Relaxed crystal structures

Ba3Gd4O9 (R3), relaxed in r2SCAN:
{"group": "R3", "cell": {"a": 6.165, "c": 25.827}, "sites": [["Ba", "3a", 0, 0, 0.004], ["Ba", "3a", 0, 0, 0.4148], ["Ba", "3a", 0, 0, 0.5824], ["Gd", "3a", 0, 0, 0.7163], ["Gd", "3a", 0, 0, 0.28], ["Gd", "3a", 0, 0, 0.1542], ["Gd", "3a", 0, 0, 0.8427], ["O", "9b", 0.5727, -0.0016, 0.9984], ["O", "9b", 0.7575, 0.6551, 0.1077], ["O", "9b", 0.0971, 0.3484, 0.8868]]}

Ba3Gd2Sc2O9 (R32), relaxed in r2SCAN:
{"group": "R32", "cell": {"a": 5.987, "c": 24.487}, "sites": [["Ba", "3a", 0, 0, 0], ["Ba", "6c", 0, 0, 0.4165], ["Gd", "6c", 0, 0, 0.1568], ["Sc", "6c", 0, 0, 0.2838], ["O", "9d", 0.5282, 0, 0], ["O", "18f", 0.019, 0.4726, 0.4391]]}

BaGdScO4 (Cmcm), relaxed in r2SCAN:
{"group": "Cmcm", "cell": {"a": 4.032, "b": 17.365, "c": 5.911}, "sites": [["Ba", "4c", 0.5, 0.0774, 0.75], ["Gd", "4c", 0.5, 0.2249, 0.25], ["Sc", "4c", 0, 0.0828, 0.25], ["O", "4a", 0, 0, 0], ["O", "4c", 0.5, 0.0909, 0.25], ["O", "8f", 0, 0.1843, 0.0191]]}

BaGdLuO4 (Cmcm), relaxed in r2SCAN:
{"group": "Cmcm", "cell": {"a": 4.204, "b": 17.803, "c": 6.003}, "sites": [["Ba", "4c", 0.5, 0.0747, 0.75], ["Gd", "4c", 0.5, 0.2271, 0.25], ["Lu", "4c", 0, 0.0865, 0.25], ["O", "4a", 0, 0, 0], ["O", "4c", 0.5, 0.0952, 0.25], ["O", "8f", 0, 0.1878, 0.0175]]}

Ba2GdAlO5 (P21/m), relaxed in r2SCAN:
{"group": "P2_1/m", "cell": {"a": 7.264, "b": 6.099, "c": 7.654, "beta": 120.09}, "sites": [["Ba", "2e", 0.1937, 0.75, 0.3616], ["Ba", "2e", 0.261, 0.75, 0.8892], ["Gd", "2e", 0.2526, 0.25, 0.1492], ["Al", "2e", 0.6737, 0.75, 0.3402], ["O", "2a", 0, 0, 0], ["O", "4f", 0.5106, 0.5139, 0.279], ["O", "2e", 0.1383, 0.25, 0.4002], ["O", "2e", 0.2318, 0.25, 0.8321]]}

BaGdScO4 (P4/nmm), relaxed in r2SCAN:
{"group": "P4/nmm", "origin": 2, "cell": {"a": 4.035, "c": 12.931}, "sites": [["Gd", "2c", 0.25, 0.25, 0.0893], ["Ba", "2c", 0.25, 0.25, 0.3881], ["Sc", "2c", 0.25, 0.25, 0.7507], ["O", "2a", 0.75, 0.25, 0], ["O", "4f", 0.75, 0.25, 0.221], ["O", "2c", 0.25, 0.25, 0.5957]]}
